Relaxed crystal structures

Mn9Co8ZnAl18 (C2/m), relaxed in r2SCAN:
{"group": "C2/m", "cell": {"a": 11.852, "b": 11.852, "c": 7.57, "beta": 121.47}, "sites": [["Mn", "2a", 0, 0, 0], ["Mn", "4g", 0, 0.3324, 0], ["Mn", "4i", 0.3299, 0, 0.9966], ["Mn", "8j", 0.1668, 0.165, 0.002], ["Co", "4h", 0, 0.1677, 0.5], ["Co", "4i", 0.1684, 0, 0.503], ["Co", "8j", 0.164, 0.3357, 0.4996], ["Zn", "2d", 0, 0.5, 0.5], ["Al", "4i", 0.0735, 0, 0.7233], ["Al", "4i", 0.25, 0, 0.2672], ["Al", "4i", 0.4076, 0, 0.7369], ["Al", "8j", 0.0786, 0.3278, 0.7359], ["Al", "8j", 0.0925, 0.1668, 0.2768], ["Al", "8j", 0.2417, 0.1675, 0.7243]]}

Mn9Co8Al18Ge (C2/m), relaxed in r2SCAN:
{"group": "C2/m", "cell": {"a": 11.891, "b": 11.886, "c": 7.616, "beta": 121.36}, "sites": [["Mn", "2a", 0, 0, 0], ["Mn", "4g", 0, 0.3319, 0], ["Mn", "4i", 0.3286, 0, 0.9958], ["Mn", "8j", 0.1667, 0.1647, 0.0029], ["Co", "4h", 0, 0.1683, 0.5], ["Co", "4i", 0.1691, 0, 0.5031], ["Co", "8j", 0.1633, 0.3363, 0.4993], ["Al", "4i", 0.0723, 0, 0.7204], ["Al", "4i", 0.2479, 0, 0.2659], ["Al", "4i", 0.407, 0, 0.7396], ["Al", "8j", 0.0794, 0.3261, 0.7381], ["Al", "8j", 0.0932, 0.1668, 0.2791], ["Al", "8j", 0.241, 0.1677, 0.7223], ["Ge", "2d", 0, 0.5, 0.5]]}

Mn9Co8CdAl18 (C2/m), relaxed in r2SCAN:
{"group": "C2/m", "cell": {"a": 11.987, "b": 11.985, "c": 7.607, "beta": 121.7}, "sites": [["Mn", "2a", 0, 0, 0], ["Mn", "4g", 0, 0.3307, 0], ["Mn", "4i", 0.3304, 0, 0.0034], ["Mn", "8j", 0.1668, 0.1641, 0.0044], ["Co", "4h", 0, 0.1662, 0.5], ["Co", "4i", 0.1673, 0, 0.5039], ["Co", "8j", 0.1637, 0.3357, 0.4987], ["Cd", "2d", 0, 0.5, 0.5], ["Al", "4i", 0.0733, 0, 0.7225], ["Al", "4i", 0.2432, 0, 0.2655], ["Al", "4i", 0.4038, 0, 0.7439], ["Al", "8j", 0.0801, 0.3216, 0.7404], ["Al", "8j", 0.0929, 0.1663, 0.2795], ["Al", "8j", 0.241, 0.1671, 0.7236]]}

Mn5Co4Al9 (C2/m), relaxed in r2SCAN:
{"group": "C2/m", "cell": {"a": 11.923, "b": 11.929, "c": 7.5, "beta": 121.98}, "sites": [["Mn", "2a", 0, 0, 0], ["Mn", "4g", 0, 0.3311, 0], ["Mn", "4i", 0.3321, 0, 1.0024], ["Mn", "8j", 0.1659, 0.1658, 0.0007], ["Co", "4h", 0, 0.166, 0.5], ["Co", "4i", 0.167, 0, 0.5027], ["Co", "8j", 0.1639, 0.336, 0.4988], ["Mn", "2d", 0, 0.5, 0.5], ["Al", "4i", 0.0747, 0, 0.7255], ["Al", "4i", 0.2502, 0, 0.2686], ["Al", "4i", 0.4068, 0, 0.7367], ["Al", "8j", 0.0781, 0.3276, 0.7336], ["Al", "8j", 0.0925, 0.1665, 0.2769], ["Al", "8j", 0.2419, 0.1671, 0.7256]]}

Mn9Co8Al18As (C2/m), relaxed in r2SCAN:
{"group": "C2/m", "cell": {"a": 11.895, "b": 11.887, "c": 7.637, "beta": 121.28}, "sites": [["Mn", "2a", 0, 0, 0], ["Mn", "4g", 0, 0.3321, 0], ["Mn", "4i", 0.3271, 0, 0.9926], ["Mn", "8j", 0.167, 0.1643, 0.0036], ["Co", "4h", 0, 0.1691, 0.5], ["Co", "4i", 0.1701, 0, 0.5041], ["Co", "8j", 0.1634, 0.336, 0.4992], ["Al", "4i", 0.0714, 0, 0.719], ["Al", "4i", 0.2472, 0, 0.2653], ["Al", "4i", 0.4074, 0, 0.7408], ["Al", "8j", 0.0798, 0.3257, 0.7395], ["Al", "8j", 0.0932, 0.1667, 0.2793], ["Al", "8j", 0.2409, 0.1679, 0.7218], ["As", "2d", 0, 0.5, 0.5]]}

Mn9Co8NiAl18 (C2/m), relaxed in r2SCAN:
{"group": "C2/m", "cell": {"a": 11.846, "b": 11.855, "c": 7.506, "beta": 121.73}, "sites": [["Mn", "2a", 0, 0, 0], ["Mn", "4g", 0, 0.3334, 0], ["Mn", "4i", 0.3322, 0, 0.9982], ["Mn", "8j", 0.1669, 0.1662, 0.0007], ["Co", "4h", 0, 0.167, 0.5], ["Co", "4i", 0.1671, 0, 0.5004], ["Co", "8j", 0.1656, 0.3343, 0.4999], ["Ni", "2d", 0, 0.5, 0.5], ["Al", "4i", 0.0748, 0, 0.725], ["Al", "4i", 0.2561, 0, 0.272], ["Al", "4i", 0.4085, 0, 0.7286], ["Al", "8j", 0.0762, 0.3321, 0.7287], ["Al", "8j", 0.0915, 0.1667, 0.2745], ["Al", "8j", 0.2417, 0.1669, 0.7252]]}

Mn9FeCo8Al18 (C2/m), relaxed in r2SCAN:
{"group": "C2/m", "cell": {"a": 11.946, "b": 11.954, "c": 7.406, "beta": 122.51}, "sites": [["Mn", "2a", 0, 0, 0], ["Mn", "4g", 0, 0.3331, 0], ["Mn", "4i", 0.3332, 0, 0.0004], ["Mn", "8j", 0.1662, 0.1665, 0.9991], ["Fe", "2d", 0, 0.5, 0.5], ["Co", "4h", 0, 0.1667, 0.5], ["Co", "4i", 0.168, 0, 0.5045], ["Co", "8j", 0.1672, 0.3324, 0.4994], ["Al", "4i", 0.0749, 0, 0.7267], ["Al", "4i", 0.2579, 0, 0.2749], ["Al", "4i", 0.4093, 0, 0.7271], ["Al", "8j", 0.0755, 0.3333, 0.7259], ["Al", "8j", 0.0915, 0.1663, 0.2739], ["Al", "8j", 0.2426, 0.1671, 0.7276]]}

Mn5Co4Al9 (C2/m), no spin, relaxed in r2SCAN:
{"group": "C2/m", "cell": {"a": 11.987, "b": 12.031, "c": 7.11, "beta": 124.12}, "sites": [["Mn", "2a", 0, 0, 0], ["Mn", "4g", 0, 0.3067, 0], ["Mn", "4i", 0.3287, 0, 0.0005], ["Mn", "8j", 0.1478, 0.1762, 0.9972], ["Mn", "2d", 0, 0.5, 0.5], ["Co", "4h", 0, 0.167, 0.5], ["Co", "4i", 0.1724, 0, 0.5174], ["Co", "8j", 0.1644, 0.3318, 0.4906], ["Al", "4i", 0.0797, 0, 0.7476], ["Al", "4i", 0.252, 0, 0.2602], ["Al", "4i", 0.4214, 0, 0.7608], ["Al", "8j", 0.0869, 0.3365, 0.7419], ["Al", "8j", 0.0964, 0.1578, 0.2845], ["Al", "8j", 0.2446, 0.1656, 0.7502]]}

Mn9FeCo8Al18 (C2/m), relaxed in PBEsol:
{"group": "C2/m", "cell": {"a": 11.945, "b": 11.945, "c": 7.193, "beta": 123.59}, "sites": [["Mn", "2a", 0, 0, 0], ["Mn", "4g", 0, 0.3332, 0], ["Mn", "4i", 0.3337, 0, 0.9995], ["Mn", "8j", 0.1663, 0.1673, 0.9991], ["Fe", "2d", 0, 0.5, 0.5], ["Co", "4h", 0, 0.1662, 0.5], ["Co", "4i", 0.1661, 0, 0.4996], ["Co", "8j", 0.1675, 0.3327, 0.5003], ["Al", "4i", 0.0787, 0, 0.7359], ["Al", "4i", 0.2558, 0, 0.2653], ["Al", "4i", 0.4116, 0, 0.7333], ["Al", "8j", 0.0779, 0.334, 0.7336], ["Al", "8j", 0.0883, 0.1667, 0.2648], ["Al", "8j", 0.245, 0.1666, 0.735]]}

Mn9Co8CuAl18 (C2/m), relaxed in r2SCAN:
{"group": "C2/m", "cell": {"a": 11.838, "b": 11.843, "c": 7.563, "beta": 121.45}, "sites": [["Mn", "2a", 0, 0, 0], ["Mn", "4g", 0, 0.3328, 0], ["Mn", "4i", 0.3308, 0, 0.9968], ["Mn", "8j", 0.1668, 0.1656, 0.0015], ["Co", "4h", 0, 0.1674, 0.5], ["Co", "4i", 0.1679, 0, 0.502], ["Co", "8j", 0.1643, 0.3355, 0.5], ["Cu", "2d", 0, 0.5, 0.5], ["Al", "4i", 0.0738, 0, 0.7232], ["Al", "4i", 0.2528, 0, 0.2693], ["Al", "4i", 0.4081, 0, 0.7331], ["Al", "8j", 0.0774, 0.3298, 0.7326], ["Al", "8j", 0.092, 0.1666, 0.2764], ["Al", "8j", 0.2413, 0.1671, 0.724]]}

MgMn9Co8Al18 (C2/m), relaxed in r2SCAN:
{"group": "C2/m", "cell": {"a": 12.035, "b": 12.03, "c": 7.512, "beta": 122.28}, "sites": [["Mg", "2a", 0, 0, 0], ["Mn", "2d", 0, 0.5, 0.5], ["Mn", "4h", 0, 0.1683, 0.5], ["Mn", "4i", 0.1699, 0, 0.4994], ["Mn", "8j", 0.1669, 0.3358, 0.5033], ["Co", "4g", 0, 0.334, 0], ["Co", "4i", 0.3328, 0, 0.9955], ["Co", "8j", 0.1644, 0.165, 0.9986], ["Al", "4i", 0.0956, 0, 0.7611], ["Al", "4i", 0.2537, 0, 0.2312], ["Al", "4i", 0.4263, 0, 0.7755], ["Al", "8j", 0.0788, 0.1762, 0.2363], ["Al", "8j", 0.0928, 0.3335, 0.778], ["Al", "8j", 0.2416, 0.3324, 0.2245]]}
